Relaxed point defects in ZnCd3Te4 (Pmn21)

Each is one defect in a periodic cell, named by the atoms that it adds and removes. Nearby atoms may have rearranged, and its site needn't be the most stable one. Unless it was free, the lattice is the bulk crystal's, which may come from another functional.

One interstitial H atom (Cd18HTe24Zn6, charge +1), loosely relaxed in r2SCAN+rVV10:
49
Lattice="0 7.8245 -7.4345 9.0405 0 -7.4345 -9.0405 -7.8245 -7.4345" pbc="T T T"
Te -0.021 -1.36 -19.667
Cd -0.021 1.251 -18.609
Te 4.551 1.369 -15.963
Te 0.023 -6.661 -15.778
Te -2.208 -2.564 -15.763
Te 2.22 -2.552 -15.785
Te 0.012 1.274 -15.776
Te 6.898 5.284 -15.757
Zn 0.003 -1.278 -15.485
Cd -2.224 -5.26 -14.881
Cd -4.549 -1.201 -14.895
Cd -2.288 2.625 -14.847
Cd 2.32 2.607 -14.829
H 0.101 -1.414 -13.476
Te -2.373 -5.31 -12.071
Te 2.355 -5.315 -12.056
Te -4.547 -1.165 -12.076
Te 4.529 -1.182 -12.052
Te 2.365 2.541 -12.027
Te 6.659 2.519 -12.031
Te -2.396 2.554 -12.046
Te 4.514 6.642 -12.035
Te 0.014 -1.369 -11.78
Zn -4.546 -6.523 -11.177
Cd -6.788 -2.626 -11.19
Cd 6.74 5.188 -11.163
Cd -2.451 -2.703 -11.095
Zn -4.536 1.299 -11.145
Zn 4.496 1.288 -11.139
Cd -0.027 1.437 -11.084
Cd 2.251 5.228 -11.149
Cd 2.435 -2.717 -11.039
Te -4.521 -6.441 -8.549
Te 4.524 1.352 -8.52
Te -2.159 -2.535 -8.306
Te 2.205 -2.543 -8.262
Te 0.019 1.198 -8.29
Te 2.168 5.288 -8.334
Zn 0.022 -1.304 -7.455
Cd -6.792 -5.235 -7.432
Cd -4.49 -1.205 -7.428
Cd 4.571 -1.232 -7.41
Cd -2.233 2.627 -7.397
Cd 2.283 2.627 -7.414
Zn 0.016 6.508 -7.435
Te -0.004 -1.359 -4.826
Te 2.342 2.525 -4.607
Cd -2.261 -2.596 -3.699
Cd -0.025 1.234 -3.729

One interstitial H atom (Cd18HTe24Zn6, charge -1), loosely relaxed in r2SCAN+rVV10:
49
Lattice="0 7.8245 -7.4345 9.0405 0 -7.4345 -9.0405 -7.8245 -7.4345" pbc="T T T"
Te -0.096 -1.396 -19.65
Cd -0.014 1.187 -18.559
Te 4.462 1.327 -15.981
Te -4.531 1.353 -15.997
Te -0.124 -6.609 -15.866
Te -2.157 -2.51 -15.769
Te 2.17 -2.586 -15.719
Te -0.012 1.185 -15.733
Te 7.042 5.371 -15.686
Cd -2.314 -5.175 -14.857
Cd -4.567 -1.265 -14.881
Zn 0.031 -1.317 -14.873
Cd -2.285 2.594 -14.854
Cd 2.24 2.624 -14.848
Zn -7.922 -0.637 -14.431
H -6.703 0.13 -13.837
Te -0.049 -1.346 -12.231
Te 6.594 2.523 -12.1
Te 4.466 6.659 -12.098
Te -2.365 -5.299 -12.043
Te 2.295 -5.237 -12.023
Te -4.545 -1.219 -12.043
Te 4.477 -1.174 -12.034
Te -2.434 2.549 -12.04
Te 2.29 2.549 -12.027
Zn -4.561 -6.506 -11.186
Zn -4.609 1.286 -11.19
Cd 2.197 5.265 -11.198
Cd -6.854 -2.568 -11.103
Cd -2.315 -2.627 -11.132
Cd 2.215 -2.588 -11.11
Cd -0.086 1.255 -11.136
Zn 4.444 1.311 -11.142
Cd 6.652 5.168 -11.141
Te 4.477 1.327 -8.511
Te 2.171 5.214 -8.389
Te -2.18 -2.558 -8.317
Te 2.14 -2.517 -8.296
Te -0.086 1.188 -8.315
Cd 4.612 -1.338 -7.508
Cd -2.357 2.726 -7.51
Cd -6.861 -5.338 -7.427
Cd -4.538 -1.262 -7.421
Zn -0.033 -1.297 -7.436
Cd 2.205 2.567 -7.422
Te -0.118 -1.384 -4.812
Te 2.314 2.562 -4.607
Cd -0.069 1.245 -3.806
Cd -2.38 -2.635 -3.554

One interstitial H atom (Cd36HTe48Zn12, atomic moments summing to 0.6 μB), loosely relaxed in r2SCAN+rVV10:
97
Lattice="9.0405 7.8245 -7.4345 -9.0405 7.8245 -7.4345 0 15.649 7.4345" pbc="T T T"
Te -0.006 14.301 -12.237
Te -0.01 22.11 -11.564
Cd -2.276 13.061 -11.131
Cd 2.265 13.061 -11.131
Cd -0.007 16.893 -11.131
Te -4.52 9.182 -8.506
Te 4.53 9.183 -8.504
Te -4.514 16.995 -8.527
Te 4.519 16.996 -8.531
Te 0.007 8.991 -8.327
Te -2.15 13.107 -8.318
Te 2.171 13.102 -8.317
Te 0.008 16.813 -8.308
Te -2.189 20.9 -8.201
Te 2.218 20.897 -8.201
Te 0.005 24.684 -8.219
Cd -4.52 14.393 -7.456
Cd 4.539 14.398 -7.455
Zn 0.022 22.164 -7.451
Cd -6.792 10.441 -7.43
Cd -2.239 10.436 -7.439
Cd 2.252 10.431 -7.434
Cd 6.809 10.439 -7.426
Zn 0.015 14.334 -7.44
Cd -2.251 18.213 -7.369
Cd 2.264 18.211 -7.363
Zn -0.002 29.988 -7.442
Te -0.003 6.479 -4.811
Te -0.011 14.295 -4.805
Te -0.008 22.114 -4.796
Te -4.538 6.661 -4.639
Te 4.53 6.663 -4.643
Te -6.694 10.362 -4.604
Te -2.388 10.394 -4.627
Te 2.365 10.395 -4.622
Te 6.677 10.36 -4.602
Te -4.526 14.486 -4.624
Te 4.506 14.488 -4.624
Te -6.686 18.204 -4.612
Te -2.365 18.181 -4.558
Te 2.351 18.183 -4.552
Te 6.674 18.208 -4.623
Te -4.529 22.315 -4.564
Te 4.512 22.32 -4.565
Te -2.37 26.028 -4.553
Te 2.354 26.029 -4.555
Cd -2.297 5.202 -3.778
Cd 2.294 5.198 -3.792
Cd -0.012 9.113 -3.804
Zn -4.526 9.125 -3.737
Zn 4.505 9.126 -3.734
Cd -2.281 13.057 -3.704
Cd 2.26 13.06 -3.702
Cd -0.008 16.877 -3.696
Zn -4.537 16.952 -3.711
Zn 4.531 16.957 -3.716
Cd -6.779 20.866 -3.698
Cd -2.272 20.867 -3.705
Cd 2.255 20.869 -3.7
Cd 6.761 20.869 -3.706
Cd -0.008 24.705 -3.713
Zn -4.538 24.793 -3.7
Zn 4.52 24.798 -3.696
Cd -6.643 12.973 -3.572
Cd 6.622 12.971 -3.572
Te -4.54 16.994 -1.078
Te 4.545 16.993 -1.079
Te -2.184 5.255 -0.97
Te 2.213 5.251 -0.986
Te 0.004 9.054 -0.993
Te 0.008 1.165 -0.897
Te -2.151 13.113 -0.886
Te 2.181 13.105 -0.881
Te 0.006 16.811 -0.883
Te -6.878 20.924 -0.88
Te -2.158 20.92 -0.889
Te 2.16 20.923 -0.884
Te 6.881 20.918 -0.886
Zn 0.018 6.531 -0.307
Cd -2.248 10.432 -0.015
Cd 2.256 10.424 -0.003
Zn 0.023 14.339 -0.005
Cd -2.256 18.247 -0.013
Cd 2.265 18.248 -0.016
Cd -4.515 22.224 -0.024
Zn -0.003 22.166 -0.008
Cd 4.523 22.224 -0.027
Cd -4.476 14.42 0.056
Cd 4.504 14.42 0.058
Cd -6.766 18.276 0.07
Cd 6.773 18.273 0.075
H 0.032 6.506 1.332
Te -0.006 14.287 2.631
Te -2.363 18.175 2.804
Te 2.345 18.17 2.802
Cd -0.01 16.888 3.715
Cd -0.01 9.21 3.836
